Relaxed structures: amorphous Sn29Hf27In24Ga20 oxide

A learned potential made each cell by melting and quenching, and DFT then relaxed it at 0 K.

A cell of the glass, with its volume free (Ga7Hf10In9O64Sn10), relaxed in r2SCAN+rVV10:
100
Lattice="10.6733 0 0 0 10.6733 0 0 0 10.6733" pbc="T T T"
O 7.389 5.542 0.141
O 2.628 8.905 0.119
O 10.492 10.507 0.264
O 7.627 0.179 0.538
Ga 5.517 5.619 0.49
Sn 8.389 3.778 0.57
O 0.934 6.625 0.826
O 4.452 1.817 0.878
O 1.899 2.837 0.885
In 0.862 8.852 1.167
O 6.783 2.598 1.278
In 4.432 8.636 1.308
Hf 0.472 1.65 1.431
O 9.255 8.566 1.475
O 9.295 2.429 1.666
Sn 7.94 7.044 1.672
O 5.974 7.167 1.872
O 1.739 0.082 2.046
O 5.269 4.788 2.146
O 8.892 5.243 2.102
In 7.825 0.945 2.531
Sn 5.111 2.841 2.55
O 3.456 7.387 2.649
O 4.702 10.155 2.798
In 1.535 6.511 2.866
O 2.836 4.912 2.984
O 9.801 0.391 3.169
O 0.588 8.377 3.214
O 0.706 2.568 3.312
O 3.476 2.119 3.515
O 7.464 9.705 3.476
Hf 2.878 0.176 3.668
O 6.436 1.95 3.749
Hf 4.576 6.084 3.722
O 8.592 7.261 3.702
Ga 2.182 3.476 3.822
Hf 9.443 9.122 3.83
Sn 9.147 5.359 4.131
Ga 5.684 9.498 4.317
O 9.057 3.394 4.419
O 0.422 5.509 4.463
O 5.108 4.057 4.631
O 5.676 7.599 4.648
Sn 10.226 1.712 4.777
O 1.234 0.455 4.936
O 7.338 5.235 4.992
O 3.635 9.571 5
Hf 7.18 3.124 5.275
O 3.215 6.356 5.278
O 8.335 1.278 5.454
O 2.326 3.816 5.667
O 9.373 9.428 5.848
O 6.136 10.439 5.899
Ga 4.123 3.385 6.071
O 1.09 7.68 6.103
O 3.697 1.556 6.24
Sn 1.536 5.643 6.245
In 6.813 6.894 6.286
In 3.221 8.216 6.446
O 0.253 2.402 6.58
In 1.851 1.024 6.845
O 5.947 2.491 6.803
O 9.048 6.791 7.014
Hf 7.918 10.532 6.992
O 8.105 3.783 7.112
Ga 5.062 0.675 7.19
Sn 10.361 8.373 7.32
O 4.815 7.245 7.435
O 7.251 8.525 7.536
O 4.462 4.458 7.561
O 0.418 4.818 7.719
O 3.985 9.825 7.818
O 0.959 9.964 7.815
O 9.136 1.275 7.879
Hf 9.732 3.266 8.088
O 2.245 6.62 8.106
O 6.818 5.773 8.194
Sn 6.292 3.842 8.316
O 6.545 0.353 8.469
Ga 3.929 5.957 8.603
O 9.18 9.653 8.736
In 5.671 8.59 8.869
O 4.498 1.694 9.03
Hf 8.451 6.566 8.999
Sn 10.567 0.537 9.064
O 1.93 1.342 9.057
O 10.431 7.405 9.145
O 7.561 2.827 9.547
Hf 0.921 5.801 9.632
In 3.203 10.458 9.63
O 2.653 4.735 9.685
O 9.581 4.9 9.737
O 10.358 2.389 9.906
O 5.161 4.082 10.074
O 4.686 6.904 10.105
Sn 3.324 2.942 10.186
Hf 6.157 1.262 10.346
O 7.608 7.959 10.262
O 5.158 9.93 10.45
Ga 8.672 9.498 10.581

A cell of the glass, with its volume free (Ga7Hf10In9O66Sn11), relaxed in r2SCAN+rVV10:
103
Lattice="11.0237 0 0 0 11.0237 0 0 0 11.0237" pbc="T T T"
O 2.367 0.226 0.108
O 9.911 3.822 0.221
O 5.821 3.903 0.155
Ga 6.304 5.734 0.249
O 1.15 5.913 0.233
O 6.817 9.942 0.627
Sn 0.402 10.624 0.609
O 9.563 9.873 0.698
O 5.341 1.027 0.819
O 10.823 1.441 0.94
O 4.088 9.243 0.892
O 7.913 5.496 1.3
Ga 4.863 2.835 1.423
O 5.222 6.713 1.387
O 1.354 3.817 1.613
Sn 5.852 8.625 1.855
Hf 7.24 0.824 1.976
Sn 10.482 3.072 2.037
In 3.818 10.965 2.046
O 7.755 8.028 2.149
O 3.972 4.36 2.214
O 3.408 1.827 2.396
In 0.81 6.009 2.388
O 8.717 2.299 2.527
O 10.316 7.44 2.47
O 2.384 7.428 2.696
Sn 9.403 9.257 2.664
O 0.332 10.052 2.69
O 6.163 2.343 2.809
O 10.055 4.874 2.951
Hf 3.963 6.23 3.02
Hf 8.611 6.363 3.022
O 5.606 10.357 3.076
Sn 2.484 3.259 3.274
O 8.311 10.748 3.263
O 0.558 2.456 3.744
O 5.099 7.892 3.686
O 2.044 5.123 3.906
In 7.633 3.249 3.983
In 1.422 8.793 3.964
O 7.341 5.371 4.211
O 3.082 10.213 4.226
O 8.889 8.147 4.474
Ga 4.97 9.442 4.73
O 4.438 5.454 4.759
O 0.581 7.269 5.126
O 3.091 2.82 5.198
Sn 10.929 2.428 5.614
O 8.979 2.682 5.596
O 6.433 3.227 5.69
Hf 6.064 5.357 5.86
In 2.622 4.726 5.955
O 6.506 9.688 5.961
Sn 8.4 9.141 6.072
O 1.22 9.512 6.242
Sn 2.756 10.791 6.264
O 4.626 0.45 6.47
O 1.007 1.03 6.505
In 4.742 2.461 6.538
O 0.638 4.017 6.534
O 4.029 9.106 6.464
O 9.495 10.65 6.605
O 2.808 6.567 6.798
O 7.745 4.943 7.032
Hf 1.073 7.528 6.971
O 5.915 6.929 7.091
O 4.577 4.609 7.246
Ga 7.85 3.069 7.251
O 8.466 8.004 7.67
Sn 5.49 9.884 7.766
Hf 0.053 10.591 7.793
O 3.501 2.496 8.234
O 9.434 2.551 8.217
O 6.325 2.606 8.303
O 0.414 6.152 8.342
In 10.709 4.241 8.427
Hf 7.531 6.427 8.416
Hf 4.119 6.612 8.369
O 0.029 8.718 8.408
O 2.22 10.795 8.433
O 7.155 10.259 8.933
O 2.462 7.804 9.048
O 4.821 8.441 9.088
O 8.915 5.157 9.223
Hf 4.866 3.715 9.337
O 5.782 5.581 9.317
O 4.618 10.986 9.38
O 10.811 0.29 9.639
Sn 2.437 1.556 9.583
O 3.297 5.175 9.59
O 1.054 3.096 9.663
Sn 0.629 7.392 9.984
Hf 3.245 9.455 10.067
In 9.548 1.934 10.247
Ga 6.262 0.273 10.328
O 7.221 7.193 10.312
In 8.285 8.937 10.382
O 9.81 7.297 10.697
O 3.478 2.884 10.804
Ga 2.072 4.296 10.833
O 7.777 1.245 11.015
Ga 9.22 5.533 10.992
O 1.359 8.979 10.991

A cell of the glass, with its volume free (Ga8Hf10In8O66Sn11), relaxed in r2SCAN+rVV10:
103
Lattice="10.9319 0 0 0 10.9319 0 0 0 10.9319" pbc="T T T"
O 3.265 1.081 0.119
O 9.586 5.304 0.054
O 3.635 9.357 0.11
O 6.788 5.366 0.151
O 6.449 8.008 0.185
O 9.785 8.229 0.193
O 9.54 0.076 0.256
O 5.075 3.53 0.538
Hf 8.399 6.743 0.534
Ga 5.368 6.59 0.902
Sn 5.418 9.536 1.126
Sn 10.928 9.632 1.098
O 10.759 2.674 1.201
O 8.27 3.037 1.246
In 1.768 1.969 1.259
O 1.403 8.197 1.356
O 6.095 1.57 1.546
In 8.197 0.842 1.621
Hf 6.536 3.764 2.024
O 1.081 0.087 2.223
O 4.728 7.914 2.181
O 7.135 10.038 2.19
O 5.545 5.494 2.434
O 8.124 7.113 2.496
O 4.335 10.426 2.6
O 3.212 2.472 2.733
In 2.742 8.91 2.767
O 9.83 9.705 2.832
Sn 9.974 3.362 2.934
O 10.357 5.385 2.859
Sn 4.783 1.306 3.128
O 9.404 1.434 3.356
O 2.868 6.76 3.375
O 1 3.481 3.481
Hf 8.072 8.843 3.537
Ga 10.825 0.184 3.748
O 5.95 2.827 3.734
O 8.098 4.082 3.681
In 1.325 5.572 3.912
Sn 4.817 6.688 3.963
In 9.093 5.876 4.439
O 6.281 8.044 4.421
Hf 2.428 2.716 4.716
O 2.385 9.416 4.697
O 0.95 1.36 4.83
O 3.921 1.305 4.919
O 9.335 7.872 4.876
O 5.458 5.146 5.058
O 2.832 4.601 5.234
O 7.729 10.074 5.211
Sn 6.834 3.582 5.499
O 10.523 10.357 5.525
O 0.043 5.448 5.551
Ga 6.252 9.155 5.913
O 7.793 5.458 5.981
O 4.093 7.196 5.968
O 6.461 1.44 6.051
O 8.599 2.869 6.293
Sn 10.389 8.575 6.37
Ga 0.843 0.623 6.491
In 8.387 0.702 6.463
O 1.251 7.717 6.534
Hf 3.022 8.897 6.491
O 4.792 10.09 6.458
Sn 4.226 5.235 6.682
Hf 4.627 1.294 6.811
O 2.655 2.356 6.873
O 5.283 3.428 6.935
O 2.143 10.62 7.299
O 10.3 1.286 7.367
Sn 0.748 5.909 7.4
O 6.94 8.32 7.409
O 9.77 6.903 7.501
Sn 7.676 6.428 7.69
Ga 9.397 3.321 7.904
O 2.589 5.179 7.899
O 0.218 4.044 8.078
O 5.689 5.814 8.11
O 10.335 9.381 8.224
O 8.27 10.9 8.486
O 8.05 4.582 8.561
O 3.028 8.72 8.619
O 4.33 0.704 8.736
Hf 2.033 3.158 8.659
O 1.255 1.374 9.204
O 4.089 3.5 9.244
Hf 10.235 0.384 9.267
O 0.8 6.816 9.309
Ga 10.182 7.827 9.3
In 7.162 9.333 9.268
O 6.619 2.382 9.412
Hf 6.16 4.258 9.378
O 8.243 7.42 9.426
O 9.516 2.378 9.521
Sn 2.698 10.611 9.481
O 0.854 10.045 10.222
In 2.415 7.694 10.38
Hf 5.177 1.561 10.454
O 6.176 10.674 10.559
O 1.887 3.665 10.747
Ga 9.648 3.522 10.909
Ga 3.524 4.37 10.865
O 3.811 6.167 10.901

A cell of the glass, with its volume free (Ga7Hf10In9O64Sn10), relaxed in r2SCAN+rVV10:
100
Lattice="10.7909 0 0 0 10.7909 0 0 0 10.7909" pbc="T T T"
In 2.496 2.192 0.079
O 0.305 6.19 0.133
O 6.252 1.928 0.205
Hf 5.468 0.014 0.344
O 9.76 8.732 0.438
O 1.906 0.231 0.592
In 8.297 1.375 0.585
O 3.635 3.877 0.575
O 5.245 6.597 0.606
Sn 10.311 4.396 0.776
Sn 4.048 8.108 0.916
O 7.367 10.267 0.95
O 4.131 1.277 1.398
O 10.02 0.409 1.458
O 9.048 2.977 1.512
In 7.093 6.378 1.577
Hf 5.338 3.185 1.661
In 1.551 6.598 1.881
O 2.387 8.596 1.877
Ga 8.844 9.432 1.936
O 4.73 9.688 1.943
O 1.157 4.506 1.993
O 6.722 4.492 2.236
O 9.214 5.355 2.291
Sn 2.866 10.707 2.413
O 8.201 7.761 2.739
O 6.536 2.028 2.885
O 1.826 1.809 3.126
Ga 2.386 3.871 3.247
O 4.165 3.339 3.325
Hf 8.144 3.476 3.347
O 2.938 5.789 3.275
Hf 10.554 1.089 3.389
O 5.759 6.831 3.355
O 0.412 7.521 3.397
O 9.305 10.092 3.646
O 10.421 3.144 3.723
O 1.31 10.308 3.78
Sn 9.617 6.488 3.911
O 6.504 9.585 4.118
O 8.709 1.671 4.2
O 3.836 0.424 4.258
Ga 6.98 7.831 4.351
Sn 4.209 6.543 4.598
Ga 1.324 8.625 4.623
In 5.282 2.205 4.753
O 8.81 4.794 4.823
O 3.166 8.288 4.819
Sn 7.821 0.072 4.861
O 6.742 3.591 5.039
O 1.904 3.656 5.088
Sn 2.294 1.343 5.267
O 8.595 7.547 5.318
In 4.764 9.724 5.429
O 0.309 1.271 5.588
Hf 10.672 3.819 5.585
O 0.022 5.889 5.717
O 5.673 7.671 5.775
O 6.189 0.642 5.934
O 4.179 5.297 6.083
O 0.302 8.643 6.178
O 3.736 2.3 6.325
Ga 7.73 4.123 6.448
O 8.917 10.676 6.529
Ga 9.59 6.871 6.787
O 2.251 10.64 6.76
O 9.32 3.161 6.959
Sn 2.912 4.125 6.997
Sn 0.122 10.428 7.073
O 8.082 5.757 7.38
O 1.01 3.583 7.454
O 4.464 9.353 7.476
In 5.808 7.818 7.841
O 6.854 3.443 7.998
In 7.937 10.642 8.334
O 2.568 5.765 8.424
O 10.21 7.043 8.51
O 7.531 8.591 8.596
Hf 3.141 10.25 8.63
O 0.719 0.905 8.658
Hf 10.367 2.701 8.704
O 3.96 3.661 8.671
O 5.612 6.052 8.73
O 9.875 9.664 8.766
O 6.14 0.447 9.052
Hf 5.545 2.43 9.086
Sn 7.449 5.093 9.222
O 1.725 8.93 9.235
Hf 1.287 6.955 9.326
O 8.934 1.393 9.414
O 3.799 1.178 9.489
O 9.239 4.177 9.747
Ga 8.987 8.004 9.665
Hf 4.149 5.311 9.954
O 4.409 9.315 10.114
O 0.657 3.061 10.427
O 5.96 4.192 10.369
In 0.185 10.345 10.448
O 8.014 6.568 10.473
O 2.816 6.738 10.774

A cell of the glass, with its volume free (Ga7Hf9In9O64Sn11), relaxed in r2SCAN+rVV10:
100
Lattice="10.9053 0 0 0 10.9053 0 0 0 10.9053" pbc="T T T"
O 1.555 0.955 0.128
O 7.998 0.627 0.198
Hf 6.683 4.588 0.247
Sn 10.252 5.288 0.281
O 8.61 4.224 0.716
O 4.304 8.769 0.682
O 9.625 7.087 0.835
O 4.923 0.483 0.965
Ga 1.092 2.458 1.04
O 6.392 2.65 1.047
Sn 2.967 10.522 1.092
O 4.744 4.77 1.219
O 7.725 8.861 1.188
Sn 4.09 2.807 1.482
O 2.262 3.75 1.668
Hf 0.757 7.6 1.682
Hf 5.847 9.615 1.703
O 10.339 2.151 1.791
O 6.858 5.934 1.773
O 1.683 9.319 2.033
O 0.314 5.479 2.066
O 2.678 1.355 2.2
Hf 8.288 7.259 2.329
O 2.546 6.839 2.718
Hf 4.874 6.093 2.783
O 5.711 7.97 2.917
In 6.857 1.942 2.974
O 4.162 10.112 3.01
O 7.041 10.828 3.015
O 10.268 7.943 3.082
O 4.897 2.411 3.283
Hf 1.635 4.798 3.382
Ga 10 2.337 3.577
O 8.295 3.159 3.788
O 3.59 4.865 3.932
In 2.916 8.65 3.943
In 3.572 0.93 4.077
O 8.825 5.833 4.074
O 9.612 0.689 4.179
O 8.004 8.201 4.172
O 0.681 3.036 4.263
O 6.042 5.9 4.431
Sn 8.344 10.192 4.488
O 0.656 5.742 4.892
O 2.198 10.457 4.876
Sn 7.51 4.626 4.982
Hf 10.06 7.196 5.013
Ga 6.247 7.985 4.955
O 4.43 8.167 5.294
O 1.312 7.974 5.471
O 3.142 2.239 5.575
O 6.012 3.355 5.559
O 9.841 9.265 5.557
O 6.702 9.888 5.561
In 4.086 4.195 5.884
Sn 0.77 9.833 6.042
Sn 1.264 2.436 6.236
Ga 1.795 6.247 6.334
O 0.121 0.761 6.473
O 7.769 1.648 6.594
O 1.89 4.264 6.735
O 3.603 6.135 6.699
O 6.515 7.306 6.841
O 9.53 6.882 6.891
O 7.77 4.62 6.998
O 10.387 3.099 7.163
Ga 4.637 7.622 7.162
In 6.477 10.415 7.511
Sn 9.414 1.319 7.579
Sn 6.544 2.978 7.57
O 4.718 9.402 7.826
O 4.679 3.714 7.881
O 0.856 9.469 7.989
Hf 7.899 6.428 8.092
O 1.199 6.514 8.075
O 2.043 1.671 8.188
O 5.64 1.234 8.336
O 8.394 10.59 8.344
In 0.451 4.39 8.471
Ga 3.354 2.845 8.867
In 10.648 7.781 8.961
O 4.354 7.297 9.111
O 9.786 5.621 9.233
O 8.493 8.03 9.198
Sn 1.093 0.06 9.339
O 10.306 1.251 9.34
O 7.341 2.861 9.514
O 2.331 4.257 9.498
O 6.764 5.624 9.522
In 2.762 6.216 9.551
Ga 4.479 9.085 9.694
O 2.831 10.031 9.974
O 6.23 9.986 10.11
Hf 6.101 1.217 10.328
O 10.542 9.513 10.333
Sn 8.47 9.71 10.282
O 4.329 2.462 10.402
O 0.105 3.523 10.563
O 1.082 6.825 10.697
In 9.194 2.304 10.868

A cell of the glass, with its volume free (Ga8Hf10In8O64Sn10), relaxed in r2SCAN+rVV10:
100
Lattice="10.7088 0 0 0 10.7088 0 0 0 10.7088" pbc="T T T"
O 6.669 0.971 0.199
Sn 6.524 2.978 0.272
O 3.893 7.597 0.283
O 3.105 2.763 0.453
O 2.025 9.175 0.467
Hf 0.166 9.912 0.678
O 0.997 1.067 0.821
O 8.634 6.663 0.83
O 0.389 3.71 0.85
O 8.822 9.206 0.87
O 2.345 5.443 1.032
Sn 3.905 9.392 1.157
Ga 7.338 5.525 1.558
O 5.927 9.187 1.574
Sn 7.497 10.59 1.603
O 9.153 1.282 1.655
O 7.941 3.75 1.691
O 5.53 6.289 1.891
O 3.876 0.454 2.049
Sn 2.386 1.774 2.044
O 5.318 3.316 2.023
O 0.343 6.814 2.32
In 3.959 4.956 2.412
Sn 0.919 4.93 2.45
Hf 9.27 7.834 2.464
O 0.111 9.237 2.606
O 7.032 1.286 3.109
O 2.198 3.469 3.105
O 3.111 8.896 3.145
Hf 8.837 2.706 3.158
O 7.775 6.501 3.233
In 6.065 7.896 3.282
O 7.978 9.368 3.322
O 10.122 4.213 3.588
O 1.723 0.72 3.686
O 2.41 6.03 3.661
Hf 1.39 7.955 3.865
Sn 5.752 2.796 3.969
Ga 3.548 10.605 4.034
O 4.061 1.721 4.19
O 7.546 3.731 4.365
O 4.494 4.426 4.432
O 9.277 1.172 4.499
O 9.964 7.341 4.532
O 5.627 9.784 4.477
Sn 7.431 0.051 4.775
O 4.821 7.29 4.821
In 8.784 5.447 4.909
Sn 0.336 0.607 5.144
In 2.884 3.096 5.216
O 0.648 9.367 5.289
Ga 3.525 6.067 5.384
O 6.413 1.6 5.537
O 2.061 7.345 5.779
Ga 4.734 8.836 5.85
O 3.317 9.99 5.857
O 1.228 2.219 6.013
O 7.793 6.951 6.114
Ga 9.309 8.185 6.086
O 8.408 9.806 6.204
O 2.486 4.823 6.489
O 9.991 4.905 6.597
O 4.443 2.835 6.808
O 4.816 5.84 7.029
O 0.051 0.314 7.178
In 1.699 9.403 7.242
In 0.913 6.207 7.283
O 8.371 2.155 7.397
Sn 6.33 2.316 7.41
O 5.629 8.411 7.353
O 6.999 4.316 7.456
Hf 6.649 6.398 7.636
O 10.253 7.881 7.642
Ga 1.155 1.832 7.866
O 6.398 0.39 8.012
Sn 3.895 4.347 7.987
In 8.832 0.21 8.052
Hf 8.98 3.999 8.135
O 2.292 0.456 8.415
O 2.287 7.825 8.417
O 2.446 3.12 8.733
O 8.48 5.949 8.713
O 10.608 2.843 8.809
O 8.035 9.192 8.974
Hf 6.007 9.443 9
O 5.329 2.767 9.251
O 1.008 5.556 9.349
O 6.349 7.369 9.52
In 3.683 1.408 9.61
O 3.736 5.418 9.648
Hf 8.97 7.591 9.727
O 9.932 0.342 9.871
O 8.324 3.083 9.937
O 4.454 10.206 10.038
Hf 2.001 7.216 10.241
Ga 1.934 4.148 10.316
O 0.079 8.055 10.352
O 6.422 4.955 10.637
Ga 5.16 6.326 10.568
Hf 9.997 2.194 10.681
